Relaxed structures from a DFT study of these cases:
- N on O's site with added H near the interface of amorphous Al2O3 on bixbyite In2O3(001)
- N on O's site near the interface of amorphous Al2O3 on bixbyite In2O3(001)

They can include metastable forms and reference structures, such as a clean host or a free molecule. Learned potentials proposed many of the starting structures, and made any amorphous part.

A periodic cell (Al44HIn48NO137, charge +4), relaxed in r2SCAN:
231
Lattice="10.1571 0 0 0 10.1571 0 0 0 26.5713" pbc="T T T"
O 6.735 4.163 0.036
O 8.809 6.341 0.012
O 2.218 4.535 0.112
O 3.94 9.354 0.287
In 0.271 4.944 0.983
In 2.648 7.737 0.97
In 0.248 9.821 1.058
In 8.017 2.736 1.181
In 2.782 2.779 1.165
In 5.357 5.426 1.23
In 7.684 7.755 1.224
In 5.265 0.511 1.302
O 9.363 1.253 2.068
O 1.257 6.424 2.103
O 6.353 9.098 2.135
O 4.293 3.986 2.179
O 4.036 6.773 2.312
O 1.756 9.157 2.405
O 3.685 1.321 2.541
O 8.865 4.179 2.472
O 6.807 6.319 2.499
O 9.133 8.685 2.481
O 6.553 1.741 2.563
O 1.444 3.635 2.582
In 7.873 0.143 3.335
In 2.72 5.231 3.302
In 0.533 7.762 3.646
In 10.063 2.711 3.685
In 5.544 7.748 3.668
In 4.967 2.667 3.752
In 2.689 0.158 3.998
In 7.843 5.229 4.036
O 4.037 8.729 4.738
O 8.804 1.292 4.845
O 6.49 3.683 4.791
O 1.777 6.37 4.84
O 9.139 6.832 4.777
O 6.828 9.197 4.838
O 1.397 1.725 4.862
O 3.709 4.139 4.873
O 9.253 4.044 5.249
O 6.364 6.441 5.214
O 1.284 9.129 5.214
O 4.133 1.339 5.271
In 0.18 0.502 6.228
In 2.75 2.714 6.224
In 7.802 2.702 6.194
In 5.267 4.911 6.217
In 0.189 5.626 6.178
In 2.713 7.784 6.196
In 7.785 7.787 6.197
In 5.272 9.968 6.186
O 1.327 4.099 7.127
O 6.372 1.368 7.159
O 4.146 6.456 7.185
O 9.203 9.137 7.185
O 6.838 4.132 7.537
O 8.764 6.365 7.537
O 3.68 9.222 7.519
O 9.129 1.742 7.62
O 1.375 6.829 7.62
O 6.437 8.749 7.614
O 1.702 1.35 7.697
O 4.062 3.683 7.654
In 7.762 0.168 8.388
In 2.727 5.271 8.395
In 0.459 2.858 8.612
In 5.62 2.715 8.746
In 4.895 7.801 8.74
In 9.975 7.776 8.731
In 2.753 0.163 9.069
In 7.785 5.259 9.074
O 6.436 6.838 9.843
O 1.322 8.811 9.83
O 6.825 1.289 9.931
O 4.064 1.764 9.909
O 9.144 3.655 9.87
O 1.716 4.093 9.918
O 8.696 9.178 9.944
O 3.631 6.39 9.968
O 6.387 4.086 10.295
O 9.218 6.428 10.32
O 4.107 9.158 10.317
O 1.541 1.21 10.734
In 5.232 0.536 11.308
In 7.779 2.724 11.282
In 2.832 2.871 11.29
In 0.149 4.876 11.309
In 5.282 5.647 11.279
In 2.658 7.828 11.283
In 7.75 7.754 11.298
In 0.001 9.923 11.29
H 1.996 0.746 11.476
O 4.221 4.093 12.232
O 6.344 9.139 12.223
O 9.155 1.347 12.348
O 1.236 6.429 12.345
O 6.401 1.826 12.631
O 8.77 4.108 12.65
O 6.82 6.374 12.637
O 1.405 3.678 12.728
O 4.036 6.905 12.673
O 9.166 8.687 12.724
N 1.636 9.256 12.668
O 3.607 1.301 12.818
In 2.745 5.314 13.411
In 7.663 0.163 13.458
In 10.016 2.744 13.909
In 4.919 2.751 13.881
In 0.475 7.649 13.937
In 5.493 7.777 13.943
In 7.873 5.293 14.177
In 2.517 0.112 14.363
O 3.847 4.323 14.847
O 8.898 6.984 14.927
O 6.97 8.965 14.88
O 4.138 9.073 15.014
O 1.023 1.461 15.138
O 6.694 3.587 15.074
O 8.654 1.133 15.201
O 5.788 1.258 15.19
O 2.042 6.346 15.237
O 6.086 6.159 15.257
O 9.343 4.17 15.355
O 1.072 8.936 15.515
Al 7.24 2.024 15.795
Al 7.963 8.092 15.982
Al 4.748 0.182 16.09
Al 10.082 0.205 16.142
O 3.304 1.201 16.283
Al 5.981 4.734 16.258
Al 3.054 4.962 16.323
O 1.599 3.92 16.457
Al 1.673 7.345 16.724
Al 1.865 2.127 16.785
Al 0.029 4.781 16.772
O 9.073 9.08 16.964
O 4.597 4.102 17.162
O 0.114 6.519 17.249
O 7.435 4.872 17.373
O 6.985 7.606 17.355
O 0.57 1.109 17.577
O 7.282 2.094 17.552
O 2.961 6.236 17.607
O 5.588 9.955 17.551
O 1.386 8.549 18.049
Al 7.973 3.488 18.44
O 9.744 3.956 18.378
Al 7.428 6.292 18.404
Al 9.788 8.128 18.386
O 2.385 2.807 18.528
Al 5.818 8.395 18.522
Al 4.108 3.226 18.602
Al 6.498 0.847 18.703
O 4.123 8.185 18.985
Al 0.686 0.709 19.313
Al 3.685 6.398 19.328
O 5.939 6.524 19.287
O 4.978 1.842 19.388
Al 2.523 8.748 19.359
Al 1.041 3.575 19.47
O 8.728 6.933 19.459
O 6.794 9.415 19.588
O 6.863 3.968 19.713
O 4.148 4.589 19.709
O 9.693 9.513 19.659
O 2.388 0.285 19.796
O 7.672 1.469 20.005
O 0.239 2.177 20.247
O 2.125 7.235 20.176
O 1.75 4.7 20.63
Al 5.83 5.295 20.62
Al 8.181 9.863 20.667
Al 3.885 1.007 20.764
Al 6.44 2.562 20.869
O 4.308 6.32 21.224
Al 8.416 6.782 21.262
O 3.046 2.424 21.547
Al 3.552 4.222 21.477
Al 1.474 6.261 21.506
Al 9.25 2.289 21.649
O 5.52 1.184 21.7
O 5.366 3.906 21.783
O 7.108 5.747 21.825
O 7.847 8.391 21.809
O 3.682 9.469 21.771
O 7.733 3.027 22.028
O 9.899 6.114 21.994
O 9.072 0.557 22.063
Al 3.915 7.718 22.192
O 0.112 3.37 22.677
O 2.285 7.292 22.784
Al 1.828 2.795 22.899
O 1.428 0.915 22.964
Al 6.778 4.157 23.049
O 2.694 4.513 23.028
Al 2.886 10.134 23.192
Al 10.093 0.047 23.405
Al 5.697 1.13 23.428
Al 9.776 4.959 23.422
Al 6.967 8.314 23.357
O 5.215 7.797 23.485
O 0.019 8.534 23.957
O 6.88 10.011 24.019
O 4.096 0.863 24.122
O 6.237 2.656 24.094
O 8.159 4.725 24.148
O 5.463 5.17 24.315
O 0.772 5.789 24.534
O 7.822 7.29 24.493
Al 1.67 7.624 24.501
O 2.515 9.236 24.618
O 1.761 2.982 24.678
O 9.485 1.031 24.816
Al 2.394 4.782 24.888
Al 4.84 6.798 24.921
O 4.551 4.366 25.209
O 3.134 6.658 25.297
Al 7.896 0.409 25.387
Al 9.364 7.769 25.407
Al 7.454 5.683 25.501
Al 0.519 2.165 25.587
Al 3.249 0.378 25.729
Al 5.685 2.896 25.74
O 6.011 6.758 26.282
O 0.861 8.023 26.295
O 8.545 9.182 26.329
O 6.886 1.435 26.392
O 1.641 1.073 26.543
O 4.306 1.918 26.456
O 9.692 3.245 26.522

A periodic cell (Al44HIn48NO137, charge +4), relaxed in r2SCAN:
231
Lattice="10.1571 0 0 0 10.1571 0 0 0 26.5713" pbc="T T T"
O 9.728 3.257 0.026
O 2.812 4.411 0.03
O 6.645 4.056 0.126
O 3.907 9.302 0.316
In 2.643 7.723 0.982
In 10.15 4.988 1.094
In 0.21 9.771 1.067
In 7.945 2.668 1.184
In 5.325 5.37 1.221
In 7.593 7.71 1.168
In 5.278 0.439 1.311
In 2.782 2.6 1.272
O 1.231 6.346 2.038
O 9.333 1.214 2.067
O 4.269 3.914 2.249
O 6.332 9.042 2.166
O 3.995 6.714 2.314
O 1.379 3.636 2.44
O 1.718 9.1 2.416
O 8.769 4.125 2.508
O 6.776 6.277 2.518
O 9.093 8.611 2.459
O 3.702 1.212 2.588
O 6.537 1.675 2.603
In 2.708 5.171 3.299
In 7.859 0.08 3.357
In 0.496 7.713 3.649
In 10.027 2.669 3.665
In 5.523 7.695 3.687
In 4.969 2.611 3.798
In 2.671 0.094 4.032
In 7.788 5.206 4.082
O 1.386 1.714 4.782
O 6.467 3.649 4.836
O 1.739 6.323 4.824
O 9.117 6.79 4.794
O 4.017 8.676 4.755
O 8.784 1.261 4.85
O 3.669 4.103 4.9
O 6.801 9.159 4.859
O 9.245 4.011 5.239
O 6.334 6.412 5.25
O 1.252 9.086 5.211
O 4.108 1.3 5.292
In 0.169 0.49 6.217
In 2.705 2.689 6.229
In 7.805 2.685 6.232
In 5.232 4.877 6.247
In 0.166 5.572 6.216
In 2.687 7.752 6.21
In 7.772 7.768 6.215
In 5.248 9.943 6.216
O 6.353 1.353 7.175
O 1.287 4.051 7.198
O 4.109 6.425 7.198
O 9.197 9.117 7.181
O 3.65 9.194 7.535
O 1.723 1.281 7.56
O 9.133 1.725 7.633
O 6.817 4.118 7.559
O 8.749 6.354 7.551
O 1.347 6.821 7.642
O 6.433 8.738 7.632
O 4.035 3.651 7.672
In 7.766 0.171 8.391
In 2.701 5.237 8.422
In 4.884 7.793 8.746
In 0.492 2.724 8.75
In 5.585 2.704 8.767
In 9.952 7.786 8.753
In 2.701 0.187 9.081
In 7.766 5.256 9.089
O 6.819 1.3 9.932
O 9.117 3.691 9.873
O 6.426 6.835 9.864
O 1.344 8.763 9.891
O 8.73 9.229 9.944
O 4.02 1.754 9.957
O 1.709 4.168 9.975
O 3.656 6.374 9.962
O 1.248 1.403 10.325
O 6.351 4.079 10.31
O 9.188 6.463 10.324
O 4.112 9.165 10.297
In 5.245 0.542 11.279
In 2.665 2.759 11.324
In 7.775 2.751 11.279
In 0.137 4.93 11.292
In 5.258 5.618 11.299
In 2.708 7.777 11.266
In 7.743 7.796 11.302
In 0.057 10.06 11.281
H 2.51 10.151 11.906
O 4.12 4.075 12.22
O 6.305 9.155 12.229
O 1.223 6.519 12.331
O 9.148 1.416 12.382
N 1.896 9.508 12.409
O 6.387 1.836 12.624
O 8.735 4.177 12.642
O 6.774 6.407 12.657
O 4.024 6.876 12.696
O 9.15 8.757 12.663
O 1.349 3.742 12.752
O 3.551 1.399 12.891
In 7.683 0.159 13.422
In 2.684 5.35 13.451
In 4.917 2.821 13.836
In 9.957 2.827 13.902
In 0.359 7.656 13.917
In 5.455 7.816 13.94
In 7.836 5.337 14.17
In 2.465 0.226 14.37
O 3.842 4.385 14.867
O 8.837 6.993 14.949
O 6.921 9.031 14.886
O 4.084 9.125 14.986
O 6.687 3.639 15.066
O 1.885 6.574 15.134
O 0.811 9.291 15.122
O 8.593 1.201 15.188
O 5.706 1.349 15.206
O 1 1.656 15.161
O 6.044 6.208 15.322
O 9.315 4.215 15.373
Al 7.18 2.061 15.791
Al 7.939 8.139 15.944
Al 4.715 0.212 16.073
Al 9.997 0.343 16.071
O 3.242 1.19 16.306
Al 6.021 4.758 16.288
Al 3.185 4.768 16.436
O 1.607 3.975 16.477
Al 1.821 2.155 16.788
Al 0.001 4.771 16.794
Al 1.746 7.123 16.807
O 9.117 9.088 16.896
O 4.676 3.986 17.185
O 0.145 6.478 17.315
O 7.463 4.887 17.4
O 7.018 7.647 17.351
O 5.606 10 17.516
O 0.527 1.139 17.566
O 7.286 2.112 17.554
O 3.07 6.143 17.57
O 1.453 8.54 17.852
Al 9.832 8.135 18.311
O 9.755 3.949 18.402
Al 7.444 6.326 18.401
O 2.392 2.832 18.523
Al 7.986 3.487 18.462
Al 5.838 8.45 18.464
Al 6.507 0.875 18.707
Al 4.133 3.178 18.653
O 4.152 8.2 18.893
O 5.908 6.486 19.223
Al 2.543 8.759 19.217
Al 0.691 0.731 19.296
Al 3.814 6.414 19.318
O 4.975 1.79 19.398
O 8.742 6.975 19.433
Al 1.058 3.586 19.501
O 6.815 9.432 19.557
O 9.733 9.502 19.604
O 2.392 0.269 19.733
O 6.871 3.931 19.733
O 4.174 4.572 19.714
O 7.691 1.475 20.029
O 2.139 7.245 20.032
O 0.249 2.179 20.245
Al 5.874 5.287 20.623
Al 8.214 9.866 20.644
O 1.789 4.717 20.65
Al 3.899 0.978 20.771
Al 6.469 2.568 20.937
O 4.35 6.375 21.178
Al 8.457 6.82 21.238
Al 1.484 6.334 21.389
O 3.045 2.402 21.516
Al 3.583 4.19 21.468
O 5.522 1.202 21.732
Al 9.257 2.296 21.658
O 7.184 5.754 21.743
O 5.391 3.932 21.797
O 7.861 8.42 21.785
O 3.68 9.49 21.753
O 9.126 0.551 22.04
O 9.947 6.154 21.954
O 7.732 3 22.123
Al 3.949 7.74 22.187
O 0.176 3.387 22.611
O 2.293 7.295 22.698
Al 1.86 2.776 22.921
O 1.45 0.931 23.012
Al 6.792 4.231 23.124
O 2.828 4.424 23.057
Al 2.9 10.128 23.195
Al 6.958 8.351 23.33
Al 10.106 0.056 23.415
Al 9.853 4.964 23.371
Al 5.684 1.174 23.467
O 5.214 7.847 23.473
O 0.062 8.541 23.949
O 6.889 10.049 24
O 4.077 0.868 24.136
O 8.313 4.703 24.144
O 6.094 2.723 24.171
O 5.918 5.348 24.276
O 0.845 5.78 24.506
O 7.869 7.362 24.452
Al 1.705 7.6 24.453
O 2.54 9.202 24.602
O 1.694 3.053 24.705
O 9.473 1.047 24.82
Al 2.437 4.821 24.783
Al 4.922 6.671 24.852
O 3.173 6.611 25.155
Al 7.403 5.745 25.311
Al 7.892 0.39 25.392
Al 9.387 7.78 25.394
Al 0.501 2.17 25.61
Al 3.248 0.321 25.738
Al 5.531 2.922 25.814
O 4.134 4.381 25.845
O 6.01 6.794 26.323
O 0.884 7.983 26.278
O 8.568 9.172 26.328
O 6.86 1.352 26.421
O 1.62 1.048 26.544
O 4.27 1.793 26.503
O 8.768 6.327 26.534

A periodic cell (Al44HIn48NO137, charge +3, net moment 1 μB), relaxed in r2SCAN:
231
Lattice="10.1571 0 0 0 10.1571 0 0 0 26.5713" pbc="T T T"
O 6.714 4.11 0.066
O 2.13 4.54 0.17
O 3.901 9.337 0.33
In 0.188 4.943 0.993
In 2.634 7.718 0.973
In 0.217 9.791 1.063
In 7.964 2.705 1.17
In 2.754 2.761 1.174
In 5.304 5.392 1.159
In 7.624 7.709 1.166
In 5.263 0.493 1.296
O 9.334 1.223 2.088
O 1.212 6.402 2.122
O 6.336 9.07 2.134
O 4.256 3.974 2.194
O 4 6.743 2.306
O 1.72 9.135 2.419
O 8.827 4.151 2.48
O 6.759 6.286 2.488
O 9.088 8.638 2.462
O 3.664 1.3 2.552
O 6.526 1.715 2.594
O 1.418 3.602 2.609
In 7.849 0.108 3.325
In 2.683 5.212 3.294
In 0.493 7.745 3.641
In 5.514 7.72 3.642
In 4.936 2.654 3.747
In 10.022 2.688 3.679
In 2.658 0.144 3.993
In 7.802 5.218 4.02
O 4.013 8.713 4.734
O 6.453 3.673 4.801
O 9.105 6.817 4.783
O 6.798 9.182 4.838
O 8.766 1.272 4.856
O 1.361 1.712 4.875
O 3.675 4.132 4.885
O 1.745 6.356 4.856
O 6.332 6.433 5.216
O 1.251 9.117 5.219
O 4.097 1.33 5.28
O 9.218 4.035 5.253
In 0.148 0.497 6.226
In 2.716 2.71 6.22
In 7.772 2.697 6.19
In 5.235 4.903 6.21
In 0.154 5.619 6.179
In 2.682 7.78 6.189
In 7.755 7.78 6.188
In 5.242 9.958 6.171
O 1.295 4.101 7.138
O 6.335 1.366 7.161
O 4.115 6.452 7.183
O 9.177 9.134 7.187
O 6.806 4.13 7.545
O 8.737 6.367 7.543
O 3.643 9.219 7.522
O 9.101 1.745 7.629
O 1.346 6.845 7.646
O 6.41 8.749 7.606
O 1.673 1.349 7.709
O 4.029 3.676 7.662
In 7.726 0.174 8.376
In 2.703 5.272 8.389
In 0.432 2.857 8.626
In 5.591 2.719 8.748
In 4.875 7.8 8.727
In 9.939 7.786 8.741
In 2.733 0.176 9.078
In 7.752 5.268 9.074
O 6.409 6.844 9.846
O 6.797 1.298 9.934
O 4.029 1.783 9.938
O 9.122 3.676 9.878
O 1.69 4.121 9.923
O 1.295 8.817 9.904
O 8.659 9.195 9.926
O 3.631 6.377 9.964
O 6.356 4.091 10.303
O 9.18 6.449 10.321
O 4.091 9.168 10.302
O 1.463 1.273 10.693
In 5.206 0.552 11.314
In 7.753 2.745 11.281
In 2.801 2.916 11.306
In 0.132 4.927 11.303
In 5.267 5.655 11.297
In 2.694 7.8 11.27
In 7.705 7.775 11.309
In 10.079 9.954 11.29
H 1.906 0.813 11.442
O 6.283 9.156 12.238
O 4.189 4.13 12.268
O 1.218 6.514 12.333
O 9.132 1.385 12.356
N 1.742 9.388 12.523
O 6.381 1.843 12.633
O 8.741 4.155 12.645
O 1.38 3.762 12.729
O 6.78 6.392 12.655
O 4.018 6.905 12.7
O 9.101 8.703 12.696
O 3.555 1.377 12.835
In 7.643 0.157 13.448
In 2.7 5.38 13.483
In 4.916 2.799 13.87
In 9.982 2.819 13.89
In 0.354 7.628 13.955
In 5.462 7.785 13.976
In 7.828 5.322 14.184
In 2.51 0.258 14.369
O 3.793 4.319 14.878
O 6.928 9.005 14.903
O 8.842 6.961 14.976
O 4.092 9.126 14.991
O 6.689 3.619 15.083
O 0.854 9.291 15.088
O 8.617 1.192 15.176
O 5.745 1.312 15.2
O 1.025 1.662 15.156
O 1.897 6.562 15.154
O 6.039 6.172 15.316
O 9.327 4.19 15.37
Al 7.207 2.051 15.795
Al 7.954 8.123 15.962
Al 4.736 0.2 16.084
Al 10.026 0.325 16.058
O 3.281 1.214 16.299
Al 6.045 4.753 16.308
O 1.605 3.966 16.503
Al 3.195 4.735 16.46
Al 1.843 2.151 16.794
Al 10.152 4.75 16.803
Al 1.759 7.091 16.835
O 9.144 9.083 16.886
O 4.698 3.976 17.199
O 0.154 6.456 17.329
O 7.495 4.867 17.411
O 7.049 7.632 17.375
O 5.62 9.973 17.524
O 0.56 1.119 17.561
O 7.299 2.092 17.552
O 3.083 6.115 17.588
O 1.47 8.517 17.866
Al 9.839 8.129 18.311
O 9.768 3.923 18.416
Al 7.47 6.308 18.414
O 2.417 2.82 18.531
Al 8.003 3.453 18.48
Al 5.86 8.421 18.478
Al 6.519 0.851 18.71
Al 4.156 3.166 18.673
O 4.168 8.174 18.9
O 5.931 6.465 19.232
Al 2.561 8.737 19.235
Al 0.714 0.716 19.298
Al 3.826 6.392 19.341
O 4.99 1.767 19.401
O 8.765 6.962 19.446
Al 1.083 3.575 19.512
O 6.823 9.414 19.573
O 9.747 9.493 19.602
O 2.412 0.25 19.74
O 6.872 3.913 19.728
O 4.193 4.556 19.739
O 7.707 1.46 20.004
O 2.164 7.224 20.055
O 0.281 2.163 20.252
Al 5.891 5.267 20.631
O 1.812 4.701 20.663
Al 8.229 9.854 20.65
Al 3.927 0.963 20.786
Al 6.503 2.546 20.935
O 4.38 6.361 21.192
Al 8.483 6.804 21.251
Al 1.517 6.31 21.423
O 3.082 2.39 21.533
Al 3.611 4.177 21.517
O 5.562 1.18 21.731
Al 9.321 2.282 21.686
O 7.207 5.733 21.748
O 5.427 3.91 21.808
O 7.881 8.402 21.794
O 3.712 9.476 21.761
O 9.142 0.535 22.038
O 9.972 6.136 21.956
O 7.79 2.998 22.083
Al 3.979 7.729 22.199
O 0.216 3.374 22.642
O 2.331 7.289 22.715
O 1.465 0.904 22.98
Al 1.905 2.769 22.952
Al 6.851 4.196 23.106
O 2.839 4.42 23.099
Al 2.914 10.11 23.202
Al 6.988 8.322 23.349
Al 10.129 0.025 23.413
Al 9.897 4.963 23.394
Al 5.712 1.142 23.471
O 5.241 7.816 23.482
O 0.074 8.513 23.945
O 6.907 10.018 24.009
O 4.099 0.858 24.132
O 6.191 2.684 24.137
O 8.336 4.688 24.137
O 5.931 5.322 24.259
O 0.874 5.793 24.498
O 7.884 7.311 24.456
Al 1.727 7.571 24.473
O 2.544 9.201 24.612
O 1.757 2.968 24.722
O 9.487 1.018 24.799
Al 4.929 6.656 24.866
Al 2.489 4.758 24.957
O 3.198 6.635 25.233
Al 7.906 0.386 25.4
Al 7.442 5.678 25.374
Al 9.404 7.746 25.396
Al 0.504 2.147 25.606
O 4.312 4.359 25.616
Al 3.237 0.346 25.748
Al 5.553 2.985 25.743
O 6.034 6.795 26.305
O 0.89 7.984 26.288
O 8.581 9.157 26.32
O 6.876 1.353 26.427
O 4.274 1.859 26.477
O 8.807 6.311 26.543
O 1.613 1.035 26.551
O 9.676 3.197 26.564

A periodic cell (Al44HIn48NO137, charge +2, net moment 2 μB), relaxed in r2SCAN:
231
Lattice="10.1571 0 0 0 10.1571 0 0 0 26.5713" pbc="T T T"
O 6.695 4.116 0.062
O 2.114 4.537 0.165
O 3.896 9.349 0.324
In 0.176 4.949 0.989
In 2.631 7.72 0.96
In 0.211 9.794 1.057
In 7.954 2.708 1.163
In 2.744 2.763 1.174
In 5.297 5.4 1.16
In 7.617 7.715 1.165
In 5.261 0.501 1.289
O 9.328 1.226 2.08
O 1.208 6.405 2.111
O 6.329 9.076 2.132
O 4.251 3.975 2.19
O 3.996 6.748 2.301
O 1.718 9.138 2.411
O 3.662 1.304 2.548
O 8.82 4.151 2.474
O 6.757 6.288 2.486
O 9.085 8.641 2.459
O 6.524 1.718 2.592
O 1.411 3.607 2.607
In 7.847 0.11 3.325
In 2.682 5.213 3.291
In 0.494 7.746 3.638
In 5.516 7.72 3.645
In 4.935 2.656 3.748
In 10.022 2.684 3.678
In 2.662 0.141 3.992
In 7.803 5.216 4.023
O 4.015 8.711 4.725
O 6.458 3.669 4.799
O 1.749 6.356 4.84
O 9.109 6.813 4.778
O 6.802 9.176 4.835
O 8.771 1.269 4.85
O 1.367 1.709 4.867
O 3.679 4.131 4.88
O 9.223 4.031 5.246
O 6.337 6.429 5.214
O 1.255 9.114 5.213
O 4.106 1.327 5.275
In 0.157 0.493 6.23
In 2.724 2.705 6.224
In 7.78 2.691 6.196
In 5.243 4.899 6.218
In 0.163 5.611 6.178
In 2.691 7.771 6.188
In 7.761 7.774 6.196
In 5.253 9.956 6.178
O 1.303 4.088 7.135
O 6.352 1.358 7.16
O 4.126 6.449 7.181
O 9.18 9.128 7.18
O 6.823 4.127 7.54
O 8.746 6.36 7.539
O 3.657 9.214 7.501
O 9.114 1.738 7.626
O 1.352 6.818 7.615
O 6.419 8.745 7.609
O 1.686 1.344 7.694
O 4.044 3.676 7.657
In 7.745 0.161 8.397
In 2.71 5.27 8.401
In 0.451 2.843 8.632
In 4.879 7.797 8.738
In 9.961 7.778 8.737
In 5.608 2.714 8.755
In 2.741 0.156 9.067
In 7.774 5.258 9.083
O 6.426 6.837 9.833
O 1.319 8.805 9.812
O 6.813 1.29 9.933
O 4.049 1.77 9.905
O 9.14 3.658 9.876
O 1.707 4.099 9.925
O 8.688 9.181 9.943
O 3.623 6.391 9.966
O 6.385 4.082 10.297
O 9.209 6.43 10.322
O 4.115 9.168 10.289
O 1.514 1.23 10.706
In 5.211 0.55 11.327
In 7.784 2.719 11.289
In 2.829 2.874 11.306
In 0.145 4.893 11.321
In 5.283 5.655 11.285
In 2.679 7.846 11.289
In 7.723 7.768 11.311
In -0.001 9.889 11.325
H 1.965 0.769 11.451
O 4.217 4.114 12.224
O 6.297 9.145 12.233
O 9.166 1.35 12.351
O 1.221 6.47 12.367
O 6.419 1.834 12.637
O 6.816 6.365 12.633
N 1.733 9.327 12.591
O 1.398 3.702 12.727
O 8.77 4.115 12.658
O 4.041 6.903 12.679
O 9.095 8.688 12.729
O 3.626 1.356 12.809
In 2.749 5.332 13.417
In 7.657 0.149 13.454
In 10.017 2.75 13.914
In 4.928 2.764 13.878
In 0.378 7.643 13.927
In 5.49 7.769 13.962
In 7.857 5.296 14.187
In 2.542 0.115 14.328
O 3.828 4.298 14.843
O 6.962 8.973 14.889
O 8.883 6.946 14.973
O 4.141 9.081 15.038
O 1.049 1.472 15.127
O 6.705 3.596 15.089
O 8.667 1.14 15.198
O 5.799 1.275 15.194
O 2.063 6.335 15.245
O 6.073 6.164 15.274
O 9.355 4.163 15.372
O 1.063 8.945 15.434
Al 7.255 2.03 15.797
Al 7.961 8.093 15.971
Al 4.758 0.202 16.091
Al 10.102 0.209 16.114
O 3.323 1.22 16.3
Al 5.993 4.747 16.267
Al 3.076 4.961 16.319
O 1.615 3.93 16.477
Al 1.712 7.337 16.711
Al 1.881 2.137 16.779
Al 0.049 4.795 16.776
O 9.101 9.077 16.937
O 4.615 4.098 17.167
O 0.168 6.524 17.278
O 7.451 4.887 17.384
O 7.005 7.634 17.367
O 5.618 9.989 17.546
O 0.582 1.116 17.561
O 7.312 2.106 17.559
O 3.022 6.251 17.596
O 1.423 8.579 17.996
Al 7.998 3.505 18.443
O 9.765 3.977 18.395
Al 7.435 6.313 18.403
Al 9.823 8.127 18.352
O 2.396 2.813 18.542
Al 5.844 8.435 18.5
Al 4.12 3.227 18.61
Al 6.515 0.874 18.716
O 4.159 8.219 18.969
Al 0.705 0.721 19.298
Al 3.769 6.416 19.31
O 5.922 6.507 19.257
Al 2.551 8.763 19.316
O 4.987 1.838 19.391
O 8.743 6.955 19.444
Al 1.065 3.588 19.489
O 6.811 9.433 19.587
O 9.718 9.515 19.638
O 6.886 3.954 19.721
O 4.17 4.587 19.72
O 2.403 0.289 19.785
O 7.689 1.475 20.028
O 2.156 7.247 20.12
O 0.25 2.182 20.237
Al 5.863 5.293 20.621
O 1.785 4.71 20.66
Al 8.208 9.873 20.661
Al 3.906 1.01 20.771
Al 6.472 2.576 20.91
O 4.347 6.346 21.212
Al 8.459 6.809 21.249
O 3.065 2.422 21.544
Al 3.587 4.218 21.498
Al 1.502 6.307 21.453
O 5.533 1.203 21.721
Al 9.28 2.297 21.66
O 5.403 3.927 21.793
O 7.177 5.75 21.762
O 7.865 8.409 21.8
O 3.699 9.485 21.765
O 9.947 6.145 21.968
O 9.114 0.557 22.054
O 7.757 3.018 22.078
Al 3.952 7.734 22.191
O 0.182 3.38 22.639
O 2.314 7.297 22.745
Al 1.878 2.79 22.932
O 1.45 0.916 22.977
Al 6.826 4.218 23.088
O 2.8 4.457 23.089
Al 2.902 10.125 23.198
Al 6.963 8.329 23.345
Al 10.114 0.043 23.41
Al 9.871 4.968 23.396
Al 5.697 1.159 23.457
O 5.215 7.825 23.485
O 0.054 8.529 23.947
O 6.887 10.029 24.005
O 4.09 0.866 24.133
O 6.169 2.699 24.132
O 8.309 4.698 24.137
O 5.905 5.335 24.257
O 0.845 5.803 24.509
O 7.861 7.322 24.457
Al 1.707 7.593 24.482
O 2.521 9.224 24.617
O 1.74 2.98 24.708
O 9.476 1.024 24.808
Al 4.903 6.668 24.868
Al 2.463 4.767 24.95
O 3.174 6.661 25.264
Al 7.891 0.39 25.394
Al 7.42 5.689 25.37
Al 9.384 7.753 25.39
Al 0.495 2.158 25.601
O 4.289 4.379 25.603
Al 3.23 0.361 25.743
Al 5.527 3.007 25.73
O 6.017 6.803 26.304
O 0.87 7.999 26.29
O 8.563 9.161 26.318
O 6.869 1.354 26.428
O 4.266 1.874 26.474
O 8.789 6.318 26.54
O 1.606 1.052 26.551
O 9.664 3.206 26.557
